Relaxed point defects in SiS2 (P-3m1)

Each is one defect in a periodic cell, named by the atoms that it adds and removes. Nearby atoms may have rearranged, and its site needn't be the most stable one. Unless it was free, the lattice is the bulk crystal's, which may come from another functional.

P in place of one S atom (PS35Si18, charge +3), loosely relaxed in r2SCAN+rVV10:
54
Lattice="9.8436 0 0 4.9218 8.5248 0 0 0 11.7876" pbc="T T T"
Si 6.341 5.568 0.005
Si 9.613 5.574 0.026
Si 7.981 8.395 0.027
Si 7.897 2.806 0.07
Si 14.562 8.287 0.084
Si 11.238 8.392 0.069
S 2.953 1.786 1.288
S 11.223 4.516 1.283
S 4.67 4.596 1.26
S 7.944 4.647 1.346
S 6.348 7.41 1.348
S 6.207 1.791 1.357
S 12.845 7.326 1.355
S 9.607 7.451 1.352
P 9.237 1.546 1.542
S 8.832 1.301 3.407
S 1.902 1.023 4.604
S 5.192 1.041 4.604
S 3.508 3.908 4.551
S 6.817 3.917 4.604
S 10.047 3.964 4.606
S 5.174 6.767 4.601
S 11.708 6.801 4.605
S 8.434 6.754 4.676
Si 1.886 2.973 5.865
Si 5.136 2.967 5.875
Si 3.508 5.787 5.871
Si 6.783 5.798 5.943
Si 0.424 0.001 5.993
Si 6.607 0.014 6.042
Si 3.519 0.12 5.956
Si 8.427 3.19 5.997
Si 10.079 5.811 5.951
S 6.847 1.985 7.119
S 10.002 1.974 7.081
S 13.357 7.759 7.11
S 3.499 2.017 7.213
S 5.13 4.844 7.206
S 11.708 4.845 7.211
S 8.416 4.89 7.332
S 6.811 7.67 7.333
S 10.034 7.674 7.342
S 3.141 3.719 10.351
S 1.389 0.842 10.531
S 4.708 0.826 10.488
S 9.619 3.647 10.527
S 6.376 3.673 10.466
S 4.714 6.544 10.47
S 7.986 6.52 10.491
S 11.261 6.524 10.49
S 8.009 0.849 10.634
Si 11.429 2.82 11.571
Si 4.707 2.723 11.738
Si 12.899 5.567 11.745

P in place of one S atom (PS35Si18, charge +2, atomic moments summing to 0.5 μB), loosely relaxed in r2SCAN+rVV10:
54
Lattice="9.8436 0 0 4.9218 8.5248 0 0 0 11.7876" pbc="T T T"
Si 4.854 2.774 0.046
Si 6.474 5.613 0.091
Si 9.754 5.614 0.103
Si 13.05 5.626 0.051
Si 8.117 8.451 0.106
Si 11.38 8.442 0.163
Si 8.027 2.8 0.306
Si 14.655 8.36 0.324
S 3.135 1.86 1.361
S 4.808 4.647 1.356
S 11.397 4.591 1.356
S 9.745 7.498 1.42
S 6.33 1.83 1.486
S 8.086 4.717 1.453
S 12.969 7.37 1.49
S 6.51 7.453 1.457
P 9.424 1.631 1.995
S 8.529 1.143 3.902
S 1.845 1.012 4.427
S 6.643 3.888 4.435
S 9.981 3.961 4.429
S 5.035 6.676 4.432
S 5.046 0.975 4.529
S 3.385 3.869 4.468
S 8.311 6.712 4.534
S 11.553 6.753 4.529
Si 0.186 0.06 5.621
Si 8.331 3.007 5.634
Si 1.756 2.929 5.75
Si 3.356 0.07 5.836
Si 5.018 2.918 5.777
Si 9.925 5.742 5.834
Si 3.378 5.758 5.774
Si 6.653 5.755 5.795
Si 11.372 8.481 5.978
S 9.888 1.938 6.91
S 6.736 1.939 6.98
S 13.232 7.735 6.971
S 3.365 1.969 7.107
S 5.011 4.806 7.097
S 8.277 4.756 7.095
S 11.575 4.799 7.107
S 6.597 7.662 7.091
S 9.855 7.601 7.249
S 3.288 3.774 10.422
S 4.858 0.878 10.57
S 6.54 3.703 10.594
S 4.852 6.627 10.601
S 8.12 6.566 10.572
S 11.409 6.58 10.571
S 1.483 0.897 10.691
S 9.74 3.651 10.686
S 8.173 0.908 10.809
Si 1.754 2.885 11.665

Fe in place of one Si atom (FeS36Si17, charge -2), loosely relaxed in r2SCAN+rVV10:
54
Lattice="9.8436 0 0 4.9218 8.5248 0 0 0 11.7876" pbc="T T T"
Fe 0.006 0.003 -0.001
Si 3.247 0 0.005
Si 1.625 2.81 0.005
Si 8.227 2.811 0
Si 6.552 5.714 -0.001
Si 4.928 2.839 0.065
S 9.843 1.889 1.275
S 4.923 4.721 1.348
S 8.216 4.738 1.263
S 11.478 4.737 1.267
S 6.558 7.576 1.274
S 9.845 7.569 1.268
S 13.135 7.581 1.271
S 3.287 1.893 1.356
S 6.559 1.896 1.352
S 4.928 0.949 4.583
S 1.647 0.952 4.58
S 8.208 0.951 4.58
S 3.286 3.795 4.584
S 6.569 3.794 4.584
S 9.851 3.794 4.58
S 4.927 6.635 4.582
S 8.212 6.634 4.581
S 11.489 6.634 4.582
Si 0 0.001 5.894
Si 3.279 0 5.894
Si 6.566 0 5.894
Si 4.922 2.843 5.893
Si 8.205 2.841 5.893
Si 11.482 2.84 5.894
Si 3.283 5.685 5.894
Si 6.562 5.685 5.895
Si 9.845 5.682 5.895
S 3.277 1.891 7.205
S 6.556 1.891 7.206
S 9.84 1.89 7.208
S 4.916 4.732 7.207
S 8.198 4.731 7.204
S 11.48 4.73 7.205
S 6.558 7.575 7.208
S 9.839 7.576 7.204
S 13.12 7.573 7.209
S 9.852 3.805 10.436
S 8.218 6.631 10.435
S 11.488 6.634 10.429
S 1.641 0.946 10.513
S 8.218 0.949 10.51
S 4.929 0.957 10.517
S 3.296 3.787 10.521
S 6.562 3.785 10.525
S 4.932 6.636 10.518
Si 9.849 5.685 11.721
Si 6.606 0.002 11.781
Si 3.305 5.715 11.783

Fe in place of one Si atom (FeS36Si17, atomic moments summing to 2 μB), loosely relaxed in r2SCAN+rVV10:
54
Lattice="9.8436 0 0 4.9218 8.5248 0 0 0 11.7876" pbc="T T T"
Fe 0.007 0.004 0.038
Si 3.286 0.005 0.018
Si 6.571 0.001 0.001
Si 1.651 2.841 0.019
Si 4.932 2.846 0.015
Si 8.206 2.839 0.002
Si 3.286 5.689 -0.001
Si 6.563 5.687 0.001
Si 9.842 5.681 0
S 3.299 1.903 1.331
S 6.569 1.898 1.318
S 9.858 1.898 1.325
S 4.928 4.739 1.316
S 8.204 4.734 1.311
S 11.481 4.732 1.317
S 6.578 7.583 1.324
S 9.841 7.575 1.317
S 13.103 7.564 1.297
S 8.211 0.949 4.573
S 1.648 0.95 4.573
S 4.929 0.95 4.578
S 3.288 3.793 4.579
S 6.569 3.792 4.579
S 9.85 3.792 4.572
S 4.928 6.635 4.573
S 8.209 6.635 4.57
S 11.491 6.634 4.571
Si 0.002 0 5.884
Si 1.64 2.84 5.884
Si 4.924 2.84 5.887
Si 8.206 2.839 5.884
Si 3.282 5.685 5.883
Si 6.564 5.685 5.883
Si 9.844 5.683 5.88
Si 8.203 8.522 5.884
Si 11.487 8.523 5.884
S 3.276 1.888 7.195
S 6.561 1.887 7.195
S 9.84 1.888 7.196
S 4.918 4.733 7.193
S 8.199 4.731 7.19
S 11.479 4.731 7.19
S 6.557 7.574 7.196
S 9.839 7.572 7.191
S 13.122 7.573 7.196
S 8.198 0.948 10.492
S 1.663 0.96 10.523
S 4.933 0.952 10.485
S 3.292 3.797 10.486
S 6.563 3.79 10.485
S 9.846 3.785 10.486
S 4.922 6.627 10.491
S 8.204 6.631 10.483
S 11.477 6.625 10.474

Fe in place of one Si atom (FeS36Si17, charge +2, atomic moments summing to 3.5 μB), loosely relaxed in r2SCAN+rVV10:
54
Lattice="9.8436 0 0 4.9218 8.5248 0 0 0 11.7876" pbc="T T T"
Si 6.565 0.008 0.017
Si 3.293 5.682 0.012
Si 6.568 5.672 0.001
Si 9.846 5.685 0.025
Fe 0.022 0.023 0.136
S 3.28 1.892 1.313
S 6.555 1.893 1.322
S 9.843 1.898 1.349
S 4.92 4.723 1.318
S 8.196 4.728 1.318
S 11.482 4.72 1.326
S 13.084 7.549 1.345
S 6.578 7.571 1.348
S 9.832 7.577 1.334
S 6.581 3.814 4.549
S 9.862 3.812 4.545
S 4.941 6.661 4.55
S 8.219 6.661 4.55
S 1.661 0.973 4.554
S 4.943 0.976 4.559
S 8.226 0.973 4.553
S 3.3 3.814 4.551
S 11.502 6.66 4.553
Si 4.923 2.845 5.867
Si 8.203 2.844 5.863
Si 11.483 2.844 5.863
Si 3.281 5.682 5.872
Si 6.561 5.682 5.869
Si 9.841 5.681 5.868
Si 4.917 8.512 5.897
Si 8.198 8.512 5.896
Si 11.48 8.513 5.898
S 3.259 1.863 7.198
S 6.547 1.863 7.201
S 9.822 1.862 7.198
S 4.905 4.705 7.198
S 8.186 4.703 7.193
S 11.466 4.703 7.192
S 6.543 7.545 7.204
S 9.826 7.544 7.201
S 13.108 7.545 7.205
S 8.224 0.947 10.522
S 1.666 0.962 10.503
S 4.941 0.956 10.469
S 3.299 3.805 10.465
S 6.57 3.796 10.471
S 9.853 3.789 10.495
S 8.208 6.639 10.495
S 11.495 6.639 10.503
S 4.931 6.655 10.525
Si 3.304 0.013 11.785
Si 4.934 2.849 11.774
Si 1.672 2.859 11.772
Si 8.191 2.856 11.782

Fe in place of one Si atom (FeS36Si17, charge -1, atomic moments summing to 1 μB), relaxed in r2SCAN+rVV10:
54
Lattice="9.8436 0 0 4.9218 8.5248 0 0 0 11.7876" pbc="T T T"
Si 4.927 2.841 0.029
S 3.287 1.894 1.327
S 6.557 1.896 1.323
S 9.845 1.903 1.261
S 4.924 4.723 1.323
S 8.208 4.734 1.274
S 11.48 4.732 1.28
S 6.575 7.568 1.263
S 9.843 7.569 1.281
S 13.11 7.565 1.262
S 1.646 0.951 4.588
S 4.929 0.951 4.594
S 8.213 0.951 4.588
S 3.287 3.794 4.594
S 6.571 3.794 4.595
S 9.851 3.793 4.591
S 4.929 6.637 4.588
S 8.209 6.636 4.59
S 11.492 6.635 4.59
Si 0.002 0 5.902
Si 3.28 0.001 5.902
Si 6.568 0.001 5.902
Si 1.642 2.839 5.902
Si 4.924 2.841 5.905
Si 8.206 2.839 5.903
Si 3.285 5.686 5.902
Si 6.562 5.686 5.902
Si 9.845 5.683 5.9
S 3.278 1.89 7.215
S 6.559 1.889 7.215
S 9.84 1.888 7.216
S 4.918 4.732 7.214
S 8.198 4.731 7.208
S 11.482 4.73 7.209
S 6.557 7.574 7.216
S 9.84 7.575 7.209
S 13.123 7.574 7.215
S 9.849 3.797 10.447
S 8.215 6.625 10.448
S 11.485 6.627 10.444
S 1.662 0.956 10.504
S 4.929 0.952 10.487
S 8.197 0.953 10.504
S 3.292 3.787 10.488
S 6.563 3.786 10.494
S 4.927 6.618 10.507
Si 9.845 5.679 11.741
Si 3.268 -0.001 11.782
Si 1.637 2.825 11.782
Si 8.212 2.827 11.778
Si 3.292 5.694 11.774
Si 6.559 5.693 11.778
Fe 4.925 8.523 11.777
Si 11.504 8.524 11.774

Fe in place of one Si atom (FeS36Si17, charge +1, atomic moments summing to 2.8 μB), loosely relaxed in r2SCAN+rVV10:
54
Lattice="9.8436 0 0 4.9218 8.5248 0 0 0 11.7876" pbc="T T T"
Si 6.561 0.005 0.007
Si 3.286 5.676 0.006
Si 9.845 5.681 0.017
Fe 0.014 0.015 0.11
S 3.282 1.894 1.31
S 6.556 1.893 1.314
S 9.842 1.901 1.331
S 4.918 4.725 1.314
S 8.198 4.729 1.319
S 11.48 4.722 1.325
S 13.085 7.55 1.334
S 6.577 7.569 1.331
S 9.834 7.576 1.327
S 1.648 0.95 4.573
S 4.929 0.952 4.58
S 8.212 0.951 4.574
S 3.289 3.79 4.579
S 6.569 3.792 4.578
S 9.851 3.789 4.57
S 4.93 6.636 4.57
S 8.207 6.634 4.57
S 11.492 6.634 4.574
Si 6.565 0 5.885
Si 1.641 2.841 5.882
Si 4.924 2.842 5.89
Si 8.206 2.841 5.884
Si 3.283 5.683 5.884
Si 6.563 5.684 5.882
Si 9.844 5.682 5.878
Si 4.924 8.524 5.883
Si 8.204 8.522 5.883
S 3.275 1.888 7.193
S 6.563 1.889 7.196
S 9.84 1.887 7.193
S 4.918 4.737 7.196
S 8.201 4.732 7.19
S 11.479 4.733 7.188
S 6.558 7.572 7.193
S 9.84 7.57 7.189
S 13.121 7.574 7.192
S 8.218 0.949 10.511
S 1.663 0.96 10.499
S 4.939 0.953 10.461
S 3.296 3.802 10.458
S 6.564 3.792 10.459
S 9.851 3.785 10.487
S 4.931 6.647 10.515
S 8.206 6.636 10.487
S 11.491 6.634 10.491
Si 3.302 0.01 11.783
Si 4.93 2.847 11.77
Si 1.666 2.856 11.777
Si 8.187 2.858 11.778
Si 6.569 5.664 11.783
